Relaxed structures from a DFT study of Ni on Ru's site at the prismatic ⟨a⟩ edge dislocation in Ru (P63/mmc)

They can include metastable forms and reference structures, such as a clean host or a free molecule. Learned potentials proposed many of the starting structures, and made any amorphous part.

The defect in the dipole's cell (NiRu647), relaxed in PBEsol with the first 422 atoms held:
648
Lattice="36.5623 0 0 1.2785 27.9945 0 0 0 8.4954" pbc="T T T"
Ru 19.19 1.385 0.001
Ru 33.139 1.44 0.001
Ru 16.396 1.511 0.001
Ru 13.59 1.647 0.001
Ru 35.95 1.571 0.001
Ru 2.203 1.706 0.001
Ru 5.069 1.844 0.001
Ru 10.767 1.772 0.001
Ru 7.897 1.909 0.001
Ru 26.142 3.534 0.001
Ru 20.654 3.629 0.001
Ru 23.401 3.554 0.001
Ru 28.887 3.576 0.001
Ru 17.89 3.741 0.001
Ru 31.65 3.666 0.001
Ru 34.426 3.784 0.001
Ru 0.657 3.914 0.001
Ru 15.121 3.865 0.001
Ru 12.313 3.998 0.001
Ru 3.474 4.056 0.001
Ru 9.509 4.143 0.001
Ru 6.395 4.243 0.001
Ru 22.066 5.915 0.001
Ru 24.777 5.869 0.001
Ru 27.488 5.876 0.001
Ru 30.207 5.932 0.001
Ru 19.352 6 0.001
Ru 32.933 6.026 0.001
Ru 16.627 6.112 0.001
Ru 35.669 6.143 0.001
Ru 13.882 6.231 0.001
Ru 1.887 6.271 0.001
Ru 4.671 6.44 0
Ru 8.126 6.424 0.002
Ru 11.076 6.373 0.001
Ru 23.445 8.224 0.001
Ru 26.122 8.202 0.002
Ru 28.802 8.229 0.001
Ru 20.774 8.295 0.001
Ru 31.477 8.304 0.001
Ru 18.115 8.397 0.001
Ru 34.137 8.417 0.001
Ru 15.479 8.521 0.001
Ru 36.764 8.554 0.001
Ru 2.775 8.739 0.001
Ru 12.884 8.674 0.001
Ru 5.314 8.927 0
Ru 10.343 8.872 0.001
Ru 7.816 8.973 0
Ru 19.509 10.702 0.001
Ru 16.89 10.828 0.001
Ru 35.343 10.842 0.001
Ru 1.378 11.002 0.001
Ru 14.286 10.968 0.001
Ru 11.699 11.111 0
Ru 3.963 11.15 0
Ru 9.12 11.232 0
Ru 6.54 11.268 0
Ru 18.256 13.143 0.001
Ru 15.657 13.281 0.001
Ru 36.562 13.297 0.001
Ru 2.6 13.446 0.001
Ru 13.059 13.422 0.001
Ru 10.453 13.534 0
Ru 5.211 13.555 0
Ru 7.834 13.588 0
Ru 17.01 15.596 0.001
Ru 1.245 15.732 0.001
Ru 14.404 15.726 0.001
Ru 3.868 15.844 0.001
Ru 11.784 15.834 0.001
Ru 6.508 15.903 0
Ru 9.151 15.898 0
Ru 15.769 18.034 0.001
Ru 2.503 18.141 0.001
Ru 13.133 18.141 0.001
Ru 5.159 18.216 0.001
Ru 7.822 18.243 0
Ru 10.483 18.217 0.001
Ru 14.523 20.439 0.001
Ru 3.776 20.514 0.001
Ru 11.845 20.524 0.001
Ru 6.469 20.566 0.001
Ru 9.158 20.57 0.001
Ru 15.982 22.708 0.001
Ru 2.343 22.786 0.001
Ru 13.249 22.813 0.001
Ru 5.077 22.868 0.001
Ru 7.804 22.904 0.001
Ru 10.526 22.884 0.001
Ru 17.467 24.945 0.001
Ru 37.432 25.022 0.001
Ru 3.651 25.136 0.001
Ru 14.694 25.067 0.001
Ru 6.417 25.216 0.001
Ru 9.171 25.229 0.001
Ru 11.925 25.176 0.001
Ru 18.981 27.157 0.001
Ru 35.924 27.229 0.001
Ru 16.175 27.292 0.001
Ru 2.173 27.36 0.001
Ru 13.38 27.418 0.001
Ru 4.981 27.483 0.001
Ru 10.567 27.534 0.001
Ru 7.786 27.562 0.001
Ru 17.763 0.703 2.125
Ru 14.957 0.839 2.125
Ru 34.579 0.771 2.125
Ru 0.827 0.902 2.125
Ru 3.659 1.037 2.125
Ru 12.157 0.965 2.125
Ru 6.496 1.134 2.125
Ru 9.307 1.102 2.125
Ru 22.014 2.82 2.125
Ru 24.768 2.768 2.125
Ru 27.522 2.782 2.125
Ru 19.245 2.928 2.125
Ru 30.288 2.863 2.125
Ru 16.472 3.05 2.125
Ru 33.07 2.978 2.125
Ru 35.86 3.106 2.125
Ru 2.108 3.243 2.125
Ru 13.678 3.187 2.125
Ru 10.872 3.315 2.124
Ru 4.968 3.399 2.125
Ru 7.934 3.515 2.124
Ru 23.413 5.112 2.125
Ru 26.134 5.093 2.125
Ru 28.861 5.13 2.125
Ru 20.689 5.183 2.125
Ru 31.595 5.213 2.125
Ru 17.957 5.288 2.125
Ru 34.339 5.323 2.125
Ru 0.541 5.446 2.125
Ru 15.217 5.404 2.125
Ru 12.43 5.527 2.125
Ru 3.346 5.568 2.125
Ru 6.318 5.638 2.125
Ru 9.603 5.611 2.124
Ru 24.779 7.427 2.125
Ru 27.469 7.432 2.125
Ru 22.092 7.472 2.125
Ru 30.161 7.484 2.125
Ru 19.414 7.556 2.125
Ru 32.845 7.577 2.125
Ru 16.748 7.666 2.125
Ru 35.508 7.695 2.125
Ru 1.57 7.84 2.125
Ru 14.112 7.795 2.125
Ru 4.108 8.04 2.125
Ru 6.596 8.019 2.122
Ru 11.534 7.96 2.124
Ru 9.025 8.075 2.125
Ru 23.453 9.779 2.125
Ru 20.803 9.855 2.125
Ru 31.433 9.858 2.125
Ru 18.169 9.961 2.125
Ru 34.069 9.974 2.125
Ru 15.552 10.085 2.125
Ru 36.681 10.11 2.125
Ru 12.957 10.219 2.124
Ru 2.706 10.267 2.124
Ru 5.28 10.43 2.124
Ru 10.38 10.374 2.124
Ru 7.823 10.495 2.124
Ru 19.533 12.269 2.125
Ru 16.926 12.399 2.125
Ru 35.298 12.409 2.125
Ru 14.328 12.541 2.125
Ru 1.331 12.571 2.125
Ru 3.927 12.704 2.124
Ru 11.735 12.678 2.124
Ru 6.529 12.803 2.124
Ru 9.135 12.777 2.124
Ru 15.679 14.852 2.125
Ru 2.579 14.997 2.124
Ru 13.073 14.981 2.124
Ru 5.198 15.096 2.124
Ru 7.83 15.126 2.124
Ru 10.457 15.081 2.124
Ru 17.046 17.167 2.125
Ru 1.212 17.295 2.125
Ru 14.427 17.294 2.125
Ru 3.847 17.399 2.124
Ru 11.796 17.395 2.124
Ru 6.497 17.454 2.124
Ru 9.149 17.451 2.124
Ru 15.822 19.598 2.125
Ru 2.46 19.695 2.125
Ru 13.163 19.7 2.124
Ru 5.136 19.769 2.124
Ru 7.815 19.795 2.124
Ru 10.493 19.772 2.124
Ru 14.585 21.995 2.125
Ru 3.73 22.066 2.125
Ru 6.45 22.121 2.124
Ru 9.16 22.127 2.124
Ru 11.872 22.081 2.124
Ru 2.289 24.333 2.125
Ru 16.049 24.255 2.125
Ru 5.052 24.422 2.124
Ru 10.537 24.442 2.125
Ru 13.284 24.367 2.125
Ru 7.796 24.463 2.124
Ru 17.544 26.485 2.125
Ru 14.748 26.611 2.125
Ru 37.363 26.559 2.125
Ru 3.606 26.682 2.125
Ru 11.949 26.733 2.125
Ru 6.4 26.777 2.125
Ru 9.174 26.795 2.124
Ru 19.19 1.385 4.249
Ru 33.139 1.44 4.249
Ru 16.396 1.511 4.249
Ru 13.59 1.647 4.249
Ru 35.95 1.571 4.249
Ru 2.203 1.706 4.249
Ru 5.069 1.844 4.248
Ru 10.767 1.772 4.249
Ru 7.897 1.909 4.248
Ru 26.142 3.534 4.249
Ru 20.654 3.629 4.249
Ru 23.401 3.554 4.249
Ru 28.887 3.576 4.249
Ru 17.89 3.741 4.249
Ru 31.65 3.666 4.249
Ru 34.426 3.784 4.249
Ru 0.657 3.914 4.249
Ru 15.121 3.864 4.249
Ru 12.313 3.998 4.249
Ru 3.474 4.056 4.248
Ru 9.509 4.143 4.249
Ru 6.395 4.243 4.249
Ru 22.066 5.915 4.249
Ru 24.777 5.869 4.249
Ru 27.488 5.876 4.249
Ru 30.207 5.932 4.249
Ru 19.352 6 4.249
Ru 32.933 6.026 4.249
Ru 16.627 6.112 4.249
Ru 35.669 6.143 4.249
Ru 13.882 6.231 4.248
Ru 1.887 6.271 4.248
Ru 4.671 6.439 4.248
Ru 8.126 6.424 4.25
Ru 11.076 6.373 4.249
Ru 23.445 8.224 4.249
Ru 26.122 8.202 4.249
Ru 28.802 8.229 4.249
Ru 20.774 8.295 4.249
Ru 31.477 8.304 4.249
Ru 18.115 8.397 4.249
Ru 34.137 8.417 4.249
Ru 15.479 8.521 4.249
Ru 36.764 8.554 4.249
Ru 2.775 8.739 4.248
Ru 12.884 8.674 4.248
Ru 5.314 8.927 4.248
Ru 10.343 8.872 4.249
Ru 7.816 8.973 4.247
Ru 19.509 10.702 4.249
Ru 16.89 10.828 4.249
Ru 35.343 10.842 4.249
Ru 1.378 11.002 4.248
Ru 14.286 10.968 4.249
Ru 11.699 11.111 4.248
Ru 3.963 11.15 4.248
Ru 9.12 11.232 4.248
Ru 6.54 11.268 4.248
Ru 18.256 13.143 4.249
Ru 15.657 13.281 4.249
Ru 36.562 13.297 4.249
Ru 2.6 13.446 4.248
Ru 13.059 13.422 4.248
Ru 10.453 13.534 4.248
Ru 5.211 13.555 4.248
Ru 7.834 13.588 4.248
Ru 17.01 15.596 4.249
Ru 1.245 15.732 4.248
Ru 14.404 15.726 4.248
Ru 3.868 15.844 4.248
Ru 11.784 15.834 4.248
Ru 6.508 15.903 4.248
Ru 9.151 15.898 4.248
Ru 15.769 18.034 4.249
Ru 2.503 18.141 4.248
Ru 13.133 18.141 4.248
Ru 5.159 18.216 4.248
Ru 7.822 18.243 4.248
Ru 10.483 18.217 4.248
Ru 14.523 20.439 4.248
Ru 3.776 20.514 4.248
Ru 11.845 20.524 4.248
Ru 6.469 20.566 4.248
Ru 9.158 20.57 4.248
Ru 15.982 22.708 4.249
Ru 2.343 22.786 4.249
Ru 13.249 22.813 4.248
Ru 5.077 22.868 4.248
Ru 7.804 22.904 4.248
Ru 10.526 22.884 4.248
Ru 17.467 24.945 4.249
Ru 37.432 25.022 4.249
Ru 3.651 25.136 4.249
Ru 14.694 25.067 4.249
Ru 6.417 25.216 4.248
Ru 9.171 25.229 4.248
Ru 11.925 25.176 4.248
Ru 18.981 27.157 4.249
Ru 35.924 27.229 4.249
Ru 16.175 27.292 4.249
Ru 2.173 27.36 4.249
Ru 13.38 27.418 4.249
Ru 4.981 27.483 4.249
Ru 10.567 27.534 4.248
Ru 7.786 27.562 4.248
Ru 17.763 0.703 6.373
Ru 14.957 0.839 6.372
Ru 34.579 0.771 6.373
Ru 0.827 0.902 6.372
Ru 3.659 1.037 6.372
Ru 12.157 0.965 6.373
Ru 6.496 1.134 6.372
Ru 9.307 1.102 6.372
Ru 22.014 2.82 6.373
Ru 24.768 2.768 6.373
Ru 27.522 2.782 6.373
Ru 19.245 2.928 6.373
Ru 30.288 2.863 6.373
Ru 16.472 3.05 6.373
Ru 33.07 2.978 6.373
Ru 35.86 3.106 6.372
Ru 2.108 3.243 6.372
Ru 13.678 3.187 6.373
Ru 10.872 3.315 6.372
Ru 4.968 3.399 6.372
Ru 7.934 3.515 6.372
Ru 23.413 5.112 6.373
Ru 26.134 5.093 6.373
Ru 28.861 5.13 6.373
Ru 20.689 5.183 6.373
Ru 31.595 5.213 6.373
Ru 17.957 5.288 6.373
Ru 34.339 5.323 6.372
Ru 0.541 5.446 6.372
Ru 15.217 5.404 6.373
Ru 12.43 5.527 6.373
Ru 3.346 5.568 6.373
Ru 6.318 5.638 6.373
Ru 9.602 5.611 6.372
Ru 24.779 7.427 6.373
Ru 27.469 7.432 6.373
Ru 22.092 7.472 6.373
Ru 30.161 7.484 6.373
Ru 19.414 7.556 6.373
Ru 32.845 7.577 6.372
Ru 16.748 7.666 6.373
Ru 35.508 7.695 6.373
Ru 1.57 7.84 6.373
Ru 14.112 7.795 6.372
Ru 4.108 8.04 6.372
Ru 6.596 8.019 6.37
Ru 11.534 7.96 6.372
Ru 9.025 8.075 6.372
Ru 23.453 9.779 6.373
Ru 20.803 9.855 6.373
Ru 31.433 9.858 6.373
Ru 18.169 9.961 6.373
Ru 34.069 9.974 6.373
Ru 15.552 10.085 6.372
Ru 36.681 10.11 6.372
Ru 12.957 10.219 6.372
Ru 2.706 10.267 6.372
Ru 5.28 10.43 6.371
Ru 10.38 10.374 6.372
Ru 7.823 10.495 6.371
Ru 19.533 12.269 6.373
Ru 16.926 12.399 6.372
Ru 35.298 12.409 6.372
Ru 14.328 12.541 6.372
Ru 1.331 12.571 6.372
Ru 3.927 12.704 6.372
Ru 11.735 12.678 6.372
Ru 6.529 12.803 6.371
Ru 9.135 12.777 6.371
Ru 15.679 14.852 6.372
Ru 2.579 14.997 6.372
Ru 13.073 14.981 6.372
Ru 5.198 15.096 6.371
Ru 7.83 15.126 6.372
Ru 10.457 15.081 6.371
Ru 17.046 17.167 6.372
Ru 1.212 17.295 6.372
Ru 14.427 17.294 6.372
Ru 3.847 17.399 6.372
Ru 11.796 17.395 6.372
Ru 6.497 17.454 6.372
Ru 9.149 17.451 6.372
Ru 15.822 19.598 6.372
Ru 2.46 19.695 6.372
Ru 13.163 19.7 6.372
Ru 5.136 19.769 6.372
Ru 7.815 19.795 6.372
Ru 10.493 19.772 6.372
Ru 14.585 21.995 6.372
Ru 3.73 22.066 6.372
Ru 6.45 22.121 6.372
Ru 9.16 22.127 6.372
Ru 11.872 22.081 6.372
Ru 2.289 24.333 6.372
Ru 16.049 24.255 6.372
Ru 5.052 24.422 6.372
Ru 10.537 24.442 6.372
Ru 13.284 24.367 6.372
Ru 7.796 24.463 6.372
Ru 17.544 26.485 6.372
Ru 14.748 26.611 6.372
Ru 37.363 26.559 6.372
Ru 3.606 26.682 6.372
Ru 11.949 26.733 6.372
Ru 6.4 26.777 6.372
Ru 9.174 26.795 6.372
Ru 24.765 1.199 0.001
Ru 27.539 1.218 0.001
Ru 21.992 1.261 0.001
Ru 30.33 1.313 0.001
Ru 24.787 10.546 0.001
Ru 27.44 10.543 0.001
Ru 22.142 10.603 0.001
Ru 30.089 10.6 0.001
Ru 32.725 10.706 0.001
Ru 23.479 12.916 0.002
Ru 26.106 12.87 0.002
Ru 28.74 12.9 0.002
Ru 20.864 13.019 0.001
Ru 31.358 12.999 0.001
Ru 33.964 13.142 0.001
Ru 24.806 15.226 0.002
Ru 27.408 15.186 0.002
Ru 22.206 15.324 0.001
Ru 30.008 15.3 0.002
Ru 32.602 15.434 0.001
Ru 19.612 15.459 0.001
Ru 35.198 15.593 0.001
Ru 26.126 17.508 0.002
Ru 23.573 17.636 0.002
Ru 28.659 17.552 0.002
Ru 31.219 17.737 0.002
Ru 20.99 17.781 0.001
Ru 18.39 17.911 0.001
Ru 33.81 17.891 0.001
Ru 36.426 18.026 0.001
Ni 27.358 19.779 0.002
Ru 24.992 19.939 0.001
Ru 22.444 20.045 0.001
Ru 29.752 19.981 0.001
Ru 19.837 20.203 0.001
Ru 32.334 20.166 0.001
Ru 17.195 20.329 0.001
Ru 34.982 20.306 0.001
Ru 1.088 20.422 0.001
Ru 27.589 22.237 0.001
Ru 24.359 22.376 0.001
Ru 30.591 22.423 0.001
Ru 21.507 22.467 0.001
Ru 18.723 22.591 0.001
Ru 33.393 22.55 0.001
Ru 36.16 22.676 0.001
Ru 26.032 24.465 0.002
Ru 28.926 24.56 0.001
Ru 23.062 24.678 0.001
Ru 20.262 24.809 0.001
Ru 31.837 24.755 0.001
Ru 34.636 24.892 0.001
Ru 24.634 26.885 0.001
Ru 27.44 26.859 0.001
Ru 30.271 26.946 0.001
Ru 21.784 27.029 0.001
Ru 33.11 27.096 0.001
Ru 26.153 0.432 2.125
Ru 23.373 0.458 2.125
Ru 28.954 0.509 2.123
Ru 20.56 0.578 2.124
Ru 31.764 0.638 2.125
Ru 26.115 9.755 2.125
Ru 28.779 9.781 2.125
Ru 24.785 12.099 2.125
Ru 27.43 12.094 2.125
Ru 22.152 12.164 2.125
Ru 30.069 12.154 2.124
Ru 32.692 12.268 2.126
Ru 26.103 14.407 2.126
Ru 28.727 14.441 2.128
Ru 23.486 14.465 2.125
Ru 20.88 14.578 2.125
Ru 31.335 14.554 2.124
Ru 18.281 14.716 2.125
Ru 33.934 14.705 2.125
Ru 36.533 14.861 2.125
Ru 27.398 16.717 2.128
Ru 24.821 16.768 2.123
Ru 22.245 16.892 2.123
Ru 29.973 16.851 2.126
Ru 19.656 17.032 2.124
Ru 32.555 17.002 2.124
Ru 35.153 17.16 2.125
Ru 26.143 19.024 2.137
Ru 23.613 19.137 2.122
Ru 28.602 19.074 2.137
Ru 21.069 19.328 2.121
Ru 31.146 19.268 2.121
Ru 33.722 19.45 2.122
Ru 18.465 19.474 2.124
Ru 36.357 19.583 2.124
Ru 22.861 21.627 2.123
Ru 29.269 21.559 2.122
Ru 32.048 21.73 2.125
Ru 20.056 21.766 2.125
Ru 17.311 21.883 2.125
Ru 34.83 21.856 2.125
Ru 1.004 21.972 2.125
Ru 27.542 23.718 2.109
Ru 24.433 23.856 2.124
Ru 30.457 23.943 2.122
Ru 21.625 23.998 2.124
Ru 18.818 24.131 2.125
Ru 33.281 24.085 2.126
Ru 36.074 24.216 2.124
Ru 26.048 26.08 2.125
Ru 28.86 26.141 2.121
Ru 23.17 26.222 2.124
Ru 20.35 26.349 2.125
Ru 31.735 26.29 2.124
Ru 34.55 26.428 2.125
Ru 25.809 21.575 2.161
Ru 24.765 1.201 4.249
Ru 27.541 1.219 4.249
Ru 21.992 1.261 4.249
Ru 30.33 1.314 4.249
Ru 24.787 10.546 4.249
Ru 27.44 10.544 4.249
Ru 22.142 10.602 4.249
Ru 30.09 10.599 4.249
Ru 32.726 10.705 4.249
Ru 23.479 12.917 4.249
Ru 26.106 12.869 4.249
Ru 28.739 12.899 4.249
Ru 20.864 13.018 4.249
Ru 31.357 13.002 4.249
Ru 33.964 13.142 4.249
Ru 24.801 15.222 4.249
Ru 27.407 15.192 4.249
Ru 22.203 15.322 4.249
Ru 30.011 15.297 4.249
Ru 32.604 15.432 4.249
Ru 19.611 15.457 4.249
Ru 35.199 15.592 4.249
Ru 26.115 17.501 4.25
Ru 23.561 17.631 4.249
Ru 28.656 17.566 4.25
Ru 31.227 17.737 4.249
Ru 20.985 17.78 4.249
Ru 18.388 17.911 4.249
Ru 33.813 17.893 4.249
Ru 36.428 18.026 4.249
Ru 24.913 19.923 4.248
Ru 22.41 20.04 4.249
Ru 29.824 19.966 4.248
Ru 19.831 20.201 4.249
Ru 32.359 20.162 4.248
Ru 17.192 20.328 4.249
Ru 34.986 20.304 4.249
Ru 1.089 20.422 4.249
Ru 24.325 22.389 4.249
Ru 27.631 22.35 4.248
Ru 30.587 22.432 4.249
Ru 21.505 22.47 4.249
Ru 18.72 22.591 4.249
Ru 33.397 22.552 4.249
Ru 36.161 22.677 4.249
Ru 26.026 24.47 4.249
Ru 28.956 24.594 4.248
Ru 23.059 24.684 4.249
Ru 20.261 24.809 4.248
Ru 31.831 24.755 4.249
Ru 34.64 24.893 4.249
Ru 24.632 26.888 4.249
Ru 27.442 26.86 4.249
Ru 21.782 27.031 4.249
Ru 30.275 26.954 4.249
Ru 33.11 27.097 4.249
Ru 27.337 19.983 4.253
Ru 25.807 21.574 6.333
Ru 26.153 0.432 6.373
Ru 23.373 0.458 6.373
Ru 28.954 0.509 6.374
Ru 20.56 0.578 6.373
Ru 31.764 0.638 6.373
Ru 26.115 9.755 6.373
Ru 28.779 9.781 6.373
Ru 24.785 12.099 6.373
Ru 27.43 12.094 6.373
Ru 22.152 12.164 6.373
Ru 30.069 12.154 6.373
Ru 32.692 12.268 6.372
Ru 26.103 14.407 6.372
Ru 28.727 14.441 6.371
Ru 23.486 14.465 6.374
Ru 20.88 14.578 6.373
Ru 31.335 14.554 6.374
Ru 18.281 14.716 6.373
Ru 33.934 14.705 6.373
Ru 36.533 14.861 6.373
Ru 27.398 16.717 6.37
Ru 24.821 16.768 6.375
Ru 22.245 16.892 6.375
Ru 29.973 16.851 6.372
Ru 19.655 17.032 6.373
Ru 32.555 17.002 6.374
Ru 35.153 17.16 6.373
Ru 26.142 19.023 6.363
Ru 23.613 19.137 6.376
Ru 28.602 19.073 6.362
Ru 21.069 19.328 6.377
Ru 31.146 19.269 6.377
Ru 33.722 19.45 6.376
Ru 18.464 19.474 6.373
Ru 36.357 19.583 6.373
Ru 22.861 21.628 6.374
Ru 29.27 21.558 6.376
Ru 32.048 21.73 6.372
Ru 20.056 21.765 6.373
Ru 17.312 21.883 6.373
Ru 34.83 21.856 6.373
Ru 1.004 21.972 6.373
Ru 27.542 23.718 6.387
Ru 24.433 23.857 6.373
Ru 30.457 23.943 6.377
Ru 21.625 23.998 6.373
Ru 18.818 24.131 6.372
Ru 33.281 24.085 6.371
Ru 36.073 24.216 6.373
Ru 26.049 26.08 6.373
Ru 28.859 26.141 6.377
Ru 23.17 26.222 6.373
Ru 20.35 26.349 6.373
Ru 31.736 26.29 6.374
Ru 34.55 26.428 6.372
